Relaxed structures: amorphous Al63B17Zr12Si8 oxynitride with 40% N

A learned potential made each cell by melting and quenching, and DFT then relaxed it at 0 K.

A cell of the glass, with its volume free (Al27B8N23O34Si3Zr5), relaxed in r2SCAN+rVV10:
100
Lattice="10.2733 0 0 0 10.2733 0 0 0 10.2733" pbc="T T T"
O 5.748 10.097 0.052
O 8.968 5.221 0.229
Al 8.58 3.484 0.273
N 7.809 7.888 0.311
N 0.73 0.827 0.533
Al 2.942 3.601 0.473
B 9.224 8.145 0.611
O 3.243 10.001 0.594
Al 3.311 6.811 0.765
O 7.972 1.048 0.971
N 3.862 5.085 0.99
N 4.822 7.816 1.098
Si 4.685 9.477 1.12
N 0.892 4.017 1.192
Al 0.234 5.918 1.179
Si 2.179 0.702 1.319
Al 9.515 0.428 1.514
Al 6.55 7.357 1.639
O 2.911 2.151 1.736
N 6.435 5.538 1.667
O 1.79 6.984 1.744
O 9.585 8.922 1.709
O 5.641 2.609 2.052
N 8.503 3.369 2.148
Al 7.236 2.016 2.27
Al 7.987 5.059 2.473
Al 4.854 5.224 2.599
O 9.376 6.245 2.556
O 4.983 10.019 2.647
Al 10.23 3.102 2.698
Al 1.694 8.336 2.848
O 2.094 10.179 2.811
Al 4.218 2.492 2.989
N 9.885 1.189 3.238
N 7.232 8.041 3.388
Al 9.104 7.691 3.605
O 4.039 4.072 3.689
O 3.186 8.236 3.829
Al 6.362 9.628 3.836
N 7.327 0.999 3.884
N 0.433 8.486 4.114
B 8.746 0.908 4.177
O 0.376 3.863 4.232
O 7.357 5.122 4.208
N 4.87 6.437 4.208
Al 3.584 10.067 4.201
Al 0.607 0.053 4.407
O 4.262 1.499 4.414
B 3.601 7.039 4.41
Al 6.611 6.749 4.602
O 5.049 9.515 5.095
B 7.434 4.147 5.223
O 2.64 6.348 5.169
N 9.119 6.879 5.33
O 2.11 0.078 5.369
O 9.281 0.343 5.351
B 10.01 3.801 5.412
O 6.148 3.704 5.645
Zr 5.999 1.59 5.745
N 8.624 3.66 5.764
Zr 4.235 4.773 5.782
Zr 0.758 7.281 5.877
O 6.967 9.961 6.254
O 6.966 6.7 6.411
B 8.389 6.818 6.525
O 0.425 3.645 6.66
N 3.275 3.438 6.906
Al 5.294 9.44 6.911
Al 8.383 0.299 7.112
O 3.54 8.823 7.123
Al 2.194 9.988 7.125
O 7.525 1.962 7.345
N 4.94 1.055 7.448
O 0.949 8.668 7.436
Al 9.178 2.82 7.467
Al 1.788 4.326 7.539
O 1.367 6.06 7.549
O 9.874 1.086 7.636
N 4.787 5.886 7.553
O 9.004 6.917 7.736
B 6.099 6.647 7.751
Si 3.619 2.115 8.04
Al 4.013 7.459 8.15
N 5.779 8.109 8.172
N 2.255 1.127 8.26
O 7.771 10.139 8.729
O 6.88 5.943 8.769
Al 1.086 7.408 8.757
Al 0.625 1.349 9.045
Zr 6.344 1.553 9.185
N 9.902 3.016 9.318
O 1.822 4.049 9.305
Al 8.479 6.51 9.405
O 2.763 7.34 9.41
N 4.305 2.848 9.472
Al 6.804 8.914 9.457
N 7.004 3.313 9.737
Zr 5.566 4.666 9.847
B 0.655 3.72 10.046
N 10.173 7.352 10.117

A cell of the glass, with its volume free (Al28B7N23O36Si4Zr5), relaxed in r2SCAN+rVV10:
103
Lattice="10.3756 0 0 0 10.3756 0 0 0 10.3756" pbc="T T T"
Zr 8.833 4.915 0.076
Al 9.909 1.999 0.178
B 1.574 4.307 0.293
Al 6.855 10.146 0.258
O 3.186 7.211 0.409
Al 9.167 8.173 0.362
N 2.798 9.892 0.543
N 4.944 3.239 0.555
N 0.296 3.638 0.57
O 0.496 8.755 0.637
B 5.218 1.865 0.673
Al 6.015 4.643 0.921
O 7.844 6.933 0.863
Al 3.938 8.623 1.315
N 5.77 8.927 1.32
O 7.553 4.011 1.542
N 2.448 4.41 1.47
Al 1.191 10.155 1.506
O 10.132 0.919 1.561
Si 6.535 7.436 1.688
O 7.306 0.651 1.809
O 4.649 1.299 1.871
Al 3.615 2.949 1.882
N 5.506 6.089 1.979
O 8.925 8.93 2.108
O 2.235 1.961 2.622
Al 8.799 0.379 2.692
N 9.686 5.122 2.719
Al 5.825 0.312 2.792
Zr 0.881 3.77 2.802
Zr 3.348 5.879 2.775
O 3.419 7.986 2.898
Al 8.265 4.054 3.129
O 1.532 10.168 3.244
O 4.215 3.887 3.251
O 7.156 7.47 3.345
B 0.071 6.067 3.498
B 2.158 0.934 3.565
Si 8.645 8.269 3.568
O 9.11 2.452 3.65
Al 6.119 6.027 3.842
N 1.491 5.647 3.866
N 9.879 7.25 4.065
O 5.248 9.56 4.136
N 6.291 1.549 4.159
Al 5.546 3.203 4.162
N 6.931 4.478 4.253
N 8.425 9.789 4.37
Al 4.094 8.192 4.544
N 4.569 6.388 4.752
O 2.611 1.148 4.877
O 1.107 3.288 4.865
B 9.26 2.467 5.067
Zr 6.482 0.165 5.508
Al 1.538 4.851 5.625
O 8.849 3.575 5.813
N 9.783 1.409 5.884
N 5.139 3.528 5.884
Al 9.959 7.189 5.86
Al 9.398 10.037 5.945
Al 1.227 1.833 5.978
Al 7.073 3.963 6.118
N 3.276 8.78 6.081
Al 3.33 0.241 6.284
Al 4.578 5.326 6.336
O 0.182 8.779 6.337
O 8.328 7.369 6.35
O 4.827 1.158 6.641
O 0.486 5.913 6.622
O 5.971 8.599 6.57
O 2.913 4.746 6.716
B 4.859 2.582 6.853
O 6.52 5.454 6.893
O 8.018 9.853 7.105
Al 1.72 8.886 7.178
N 1.825 0.393 7.326
Si 7.433 8.306 7.276
Al 4.458 8.228 7.441
O 7.193 2.749 7.531
N 1.214 2.791 7.521
Zr 9.37 2.724 7.869
O 4.558 3.07 8.139
N 4.589 6.45 8.088
Al 2.716 3.548 8.248
B 1.459 1.478 8.344
Si 6.25 6.005 8.417
O 9.556 4.637 8.486
Al 0.521 5.949 8.506
N 1.772 7.562 8.485
O 7.061 7.438 8.601
O 4.156 9.432 8.612
O 0.171 1.265 9.078
Al 6.24 2.897 9.126
O 2.638 1.813 9.244
Al 3.103 6.372 9.175
N 1.999 4.896 9.376
Al 3.788 0.437 9.583
N 6.682 4.839 9.559
O 8.407 2.603 9.795
N 5.673 1.089 9.925
O 9.871 6.643 9.874
O 8.246 9.436 9.938
Al 1.926 8.43 10.085

A cell of the glass, with its volume free (Al26B7N23O33Si3Zr6), relaxed in r2SCAN+rVV10:
98
Lattice="10.2897 0 0 0 10.2897 0 0 0 10.2897" pbc="T T T"
O 9.498 3.527 0.017
Si 8.972 1.928 0.115
B 0.489 6.976 0.052
O 9.423 6.491 0.263
N 4.013 8.745 0.328
Zr 1.147 4.161 0.435
Al 3.461 6.796 0.368
Al 7.813 7.401 0.465
Zr 4.212 2.754 0.595
N 1.605 6.271 0.703
O 6.523 4.233 0.939
Al 2.084 1.063 1.557
N 8.412 1.89 1.702
N 2.24 2.937 1.668
Zr 8.482 4.796 1.658
N 4.315 6.513 2.026
Al 4.137 8.992 2.128
N 7.565 6.774 2.19
N 0.097 4.697 2.345
O 5.127 2.381 2.431
Al 0.876 6.372 2.435
Al 6.883 2.501 2.508
O 0.818 0.319 2.602
O 3.45 0.338 2.556
B 3.204 6.731 2.862
N 0.113 7.845 2.933
O 2.751 8.091 2.941
Al 5.847 6.906 2.975
O 8.139 9.502 3.182
O 7.48 3.998 3.259
Al 8.68 7.801 3.346
Zr 9.286 0.951 3.423
O 2.333 5.815 3.439
N 5.357 8.674 3.499
Al 1.245 9.075 3.565
Al 4.134 1.558 3.682
Zr 1.385 3.896 3.85
O 7.151 1.371 3.886
Al 6.618 9.888 4.045
O 10.084 2.692 4.317
N 2.785 2.447 4.544
O 5.687 5.921 4.481
Al 6.687 4.485 4.719
O 4.964 0.53 4.885
Al 4.162 9.19 4.964
O 2.384 9.526 4.983
N 8.371 7.452 5.096
O 10.114 9.747 5.106
O 5.794 3.058 5.255
O 0.563 4.883 5.534
O 7.176 9.981 5.745
Al 6.793 1.528 5.76
Al 9.418 3.595 5.816
B 2.91 2.224 5.859
N 8.026 4.902 5.866
B 8.586 6.351 5.92
O 8.501 1.983 6.114
Al 5.038 6.345 6.084
Al 8.637 8.995 6.088
O 4.384 8.002 6.23
Al 1.169 9.585 6.269
Al 4.846 3.22 6.788
N 4.244 4.902 6.798
Al 0.543 6.064 6.984
O 1.362 7.854 6.969
N 3.353 2.113 7.099
N 9.12 6.522 7.307
O 6.273 6.79 7.319
O 0.97 0.681 7.354
O 6.149 2.106 7.431
O 10.195 3.08 7.417
Al 9.471 1.326 7.498
Al 7.584 5.579 7.618
N 9.029 9.753 7.748
B 0.965 3.599 8.147
N 1.398 4.946 8.238
Al 3.265 5.177 8.283
Zr 5.022 8.125 8.342
Al 2.391 1.167 8.416
N 3.024 9.558 8.422
Si 2.101 8.112 8.476
O 5.928 9.793 8.547
B 6.601 2.061 8.746
O 6.836 4.47 8.708
N 3.276 6.939 8.782
Al 7.564 10.039 8.814
N 7.974 1.614 9.017
O 1.576 2.741 9.069
Al 9.85 9.434 9.418
N 0.781 8.138 9.57
O 5.682 2.117 9.74
N 4.203 4.665 9.893
Si 5.912 5.02 9.934
B 3.434 9.821 9.852
O 6.306 6.688 9.957
O 10.146 0.785 10.118
N 3.058 0.906 10.23
O 8.206 8.999 10.152

A cell of the glass, with its volume free (Al27B7N22O34Si3Zr5), relaxed in r2SCAN+rVV10:
98
Lattice="10.3745 0 0 0 10.3745 0 0 0 10.3745" pbc="T T T"
Al 7.572 8.881 0.293
Al 0.792 6.552 0.411
N 3.899 0.973 0.487
Al 5.191 6.868 0.629
Al 5.567 3.996 0.748
O 7.357 4.349 0.669
N 3.886 8.175 0.749
O 9.61 3.139 0.779
O 8.091 1.014 0.943
O 6.904 7.346 0.997
Al 0.663 2.091 1.094
Al 7.976 5.937 1.228
B 9.109 0.284 1.416
O 5.993 2.43 1.402
O 8.91 9.246 1.376
Al 7.885 2.678 1.492
O 1.071 5.215 1.519
O 1.066 7.955 1.474
N 4.868 5.38 1.577
Si 4.859 1.315 1.804
N 0.017 0.623 1.963
Al 2.731 8.091 2.146
O 1.796 2.879 2.269
Al 0.19 9.198 2.405
O 5.648 10.37 2.372
Si 1.254 4.559 2.938
B 2.992 2.929 2.954
O 8.307 5.856 2.957
N 4.025 2.003 3.168
O 7.927 2.916 3.214
Al 4.344 5.565 3.253
O 3.335 7.005 3.381
O 1.93 9.171 3.423
O 2.95 4.242 3.509
O 9.589 8.49 3.737
B 5.742 10.025 3.695
O 10.362 3.732 3.794
Al 8.552 4.331 3.876
O 1.011 5.801 4.056
N 6.19 8.718 4.11
O 5.86 5.592 4.257
Zr 7.355 7.169 4.414
B 4.539 1.744 4.541
B 2.232 9.873 4.643
N 5.233 0.483 4.771
N 1.76 0.793 4.849
B 9.267 8.99 4.947
Zr 0.147 1.698 5.067
Zr 2.196 7.077 5.236
O 9.338 10.309 5.336
Al 0.29 4.815 5.431
N 4.43 2.719 5.603
N 8.729 4.986 5.634
N 3.497 5.698 5.738
N 2.882 9.123 5.747
O 1.34 3.452 5.931
Al 5.268 5.596 5.914
Zr 5.035 9.115 5.933
N 8.741 8.103 5.956
Al 3.057 3.886 6.095
O 6.089 7.108 6.294
O 7.303 2.565 6.416
N 0.738 6.198 6.628
Al 9.311 6.533 6.657
Si 5.68 2.694 6.775
N 10.115 1.584 7.192
N 5.766 4.394 7.236
Al 7.665 4.513 7.235
O 6.377 9.243 7.42
Zr 9.331 9.692 7.497
Al 2.445 10.041 7.511
Al 8.468 2.068 7.679
O 0.81 9.419 7.804
O 2.597 1.47 7.915
O 2.958 4.317 7.86
O 5.431 1.611 7.985
N 8.118 6.141 8.02
Al 6.672 7.482 8.043
Al 1.511 5.421 8.139
Al 1.048 2.428 8.184
Al 6.304 0.203 8.549
O 7.998 0.617 8.475
N 3.759 9.27 8.504
O 8.254 3.512 8.609
O 0.4 4.106 8.613
Al 4.532 4.898 8.592
N 5.125 6.621 9.073
N 8.304 8.256 9.079
B 8.676 6.852 9.174
Al 3.407 7.61 9.278
N 1.949 6.58 9.402
Al 3.342 2.077 9.535
O 4.478 3.556 9.768
Al 9.397 4.243 9.773
O 1.556 2.237 9.955
O 6.124 9.744 10.083
Al 4.32 9.716 10.246
N 9.346 6.113 10.286

A cell of the glass, with its volume free (Al26B7N23O33Si4Zr5), relaxed in r2SCAN+rVV10:
98
Lattice="10.3643 0 0 0 10.3643 0 0 0 10.3643" pbc="T T T"
O 0.131 6.763 0.051
O 2.766 9.351 0.115
B 6.528 4.646 0.279
O 0.154 9.295 0.318
Al 1.181 5.043 0.403
N 2.972 4.217 0.468
Al 6.819 7.33 0.522
N 6.91 3.257 0.579
Al 8.73 3.401 0.59
O 7.453 5.656 0.611
Al 3.003 2.417 0.886
Si 9.874 7.886 1
O 8.305 8.251 1.054
O 9.31 1.802 1.222
Al 1.545 10.027 1.229
Al 8.583 0.133 1.325
N 1.405 1.538 1.347
B 0.224 2.356 1.286
N 0.084 3.819 1.386
B 3.214 5.127 1.61
N 5.424 7.897 1.558
Zr 4.931 9.942 1.561
Al 6.237 2.186 1.858
N 4.392 1.942 1.96
N 1.956 5.809 2.026
N 6.909 0.459 2.088
N 4.436 5.207 2.388
O 0.096 7.685 2.474
O 9.853 10.26 2.671
Si 5.003 6.782 2.84
N 2.156 9.552 2.888
Al 0.956 4.468 3.028
Al 1.918 7.424 2.98
Al 4.447 3.482 3.102
O 6.317 3.158 3.336
O 3.661 7.532 3.551
Zr 1.098 1.253 3.655
N 2.247 3.24 3.683
O 5.034 9.894 3.75
Al 6.715 0.019 3.868
N 6.12 6.76 4.112
Zr 10.052 8.938 4.195
Al 3.471 9.253 4.151
O 9.906 2.215 4.321
O 7.927 9.207 4.325
N 10.204 4.946 4.385
N 1.254 7.511 4.712
Al 7.499 7.604 4.86
Al 6.308 2.905 5.04
O 4.513 3.168 4.985
O 2.785 1.145 5.111
Si 2.931 2.802 5.168
O 6.759 1.168 5.252
Al 9.361 3.588 5.251
Si 0.183 6.306 5.272
O 9.152 7.238 5.288
O 0.563 10.273 5.402
Al 5.415 6.67 5.768
O 7.626 3.743 5.863
O 3.056 9.095 5.856
Al 2.18 7.578 6.412
O 3.719 6.683 6.479
O 6.783 7.624 6.492
B 7.196 0.714 6.564
O 2.264 3.066 6.614
Zr 2.082 0.195 6.842
N 5.451 5.207 6.759
N 0.909 6.157 6.81
O 10.124 3.509 6.918
O 8.327 1.373 7.041
B 4.178 5.501 7.175
Al 6.772 4.294 7.459
Al 1.607 4.523 7.461
N 6.523 10.317 7.46
Al 9.706 2.004 7.85
O 8.072 5.537 7.977
Al 7.716 7.318 7.956
O 3.343 4.864 8.066
O 0.372 0.585 8.161
N 5.75 2.957 8.242
N 1.802 8.379 8.247
O 9.332 8.054 8.333
Al 9.464 4.495 8.369
N 3.626 10.105 8.365
Al 0.547 6.921 8.573
Al 5.602 9.4 8.614
Zr 7.013 1.655 8.993
N 0.72 4.966 9.003
Al 9.756 9.674 9.038
N 8.863 2.981 9.142
B 2.7 9.169 9.07
O 6.518 7.912 9.169
B 4.15 0.78 9.293
Al 4.315 3.828 9.276
O 3.49 1.994 9.519
O 8.421 0.098 9.856
O 5.462 5.031 9.909
N 5.362 0.347 9.962

A cell of the glass, with its volume free (Al27B7N22O34Si3Zr5), relaxed in r2SCAN+rVV10:
98
Lattice="10.2775 0 0 0 10.2775 0 0 0 10.2775" pbc="T T T"
B 0.883 5.604 0.172
Al 3.012 4.312 0.276
O 4.107 8.48 0.303
O 8.853 0.533 0.39
O 5.985 1.636 0.388
O 8.816 3.179 0.367
Al 5.017 0.033 0.459
O 3.124 0.444 0.628
N 1.157 4.259 0.579
O 3.333 5.975 0.67
Al 2.332 9.047 0.657
Al 7.693 1.752 0.977
Al 9.529 7.715 1.039
Al 5.518 3.269 1.058
O 0.438 9.187 1.139
O 0.575 6.534 1.207
O 8.169 5.786 1.305
N 0.81 1.916 1.583
N 3.772 3.211 1.596
Al 2.646 1.696 1.733
Si 8.397 4.193 1.671
N 6.951 3.407 2.091
Al 4.481 8.198 2.096
Zr 9.943 0.451 2.311
N 5.176 9.875 2.252
Al 0.908 3.691 2.444
N 2.656 8.235 2.442
O 8.629 8.118 2.514
Al 1.712 6.65 2.583
Al 7.443 6.747 2.604
O 8.162 1.245 2.718
N 5.622 6.852 2.684
N 9.477 4.008 2.936
B 3.723 3.273 3.136
O 1.825 5.023 3.342
N 2.662 2.32 3.52
Al 7.062 2.398 3.606
O 4.608 3.942 3.866
Si 5.172 10.236 3.883
B 5.439 6.596 3.992
N 0.724 7.265 4.114
Al 1.946 8.77 4.083
O 0.959 0.183 4.198
O 5.837 1.373 4.221
O 8.211 6.247 4.189
Al 9.241 7.735 4.293
Al 8.751 4.551 4.514
O 5.76 8.949 4.679
Si 2.37 1.297 4.835
N 3.525 10.276 4.754
Al 1.192 5.616 4.986
N 7.318 3.513 5.079
Al 5.572 4.374 5.285
N 5.468 6.277 5.281
N 8.825 9.146 5.329
O 10.213 4.43 5.549
O 2.857 8.091 5.461
B 3.639 9.217 5.798
Al 10.095 0.057 5.947
O 9.411 1.768 6.009
Al 5.693 7.942 6.116
N 1.889 1.951 6.329
Al 7.709 2.226 6.396
O 2.197 5.521 6.393
Al 0.375 2.984 6.568
B 8.217 9.119 6.622
N 4.817 3.945 6.841
O 1.293 9.7 6.752
O 0.046 7.244 7.035
N 4.331 9.081 7.013
O 6.428 1.239 7.064
N 7.047 8.521 7.217
Zr 1.95 7.652 7.4
Al 3.39 4.855 7.507
O 8.99 9.976 7.532
Al 5.661 10.108 7.8
O 7.696 3.146 7.926
Zr 2.421 0.626 8.079
O 10.031 3.494 8.225
B 8.702 4.028 8.233
Zr 5.437 2.818 8.278
O 3.522 6.5 8.253
O 8.447 5.327 8.411
O 4.36 1.015 8.549
Al 9.581 6.636 8.472
O 3.239 3.711 8.914
O 0.846 1.382 9.11
Al 7.119 8.184 9.071
N 1.748 9.002 9.125
O 0.813 6.055 9.186
Zr 10.012 9.797 9.263
O 6.169 9.635 9.477
N 6.074 6.798 9.589
N 8.895 7.96 9.615
B 6.205 5.483 9.666
N 5.86 4.221 9.838
Al 4.244 6.923 9.776
Al 0.253 2.801 10.054
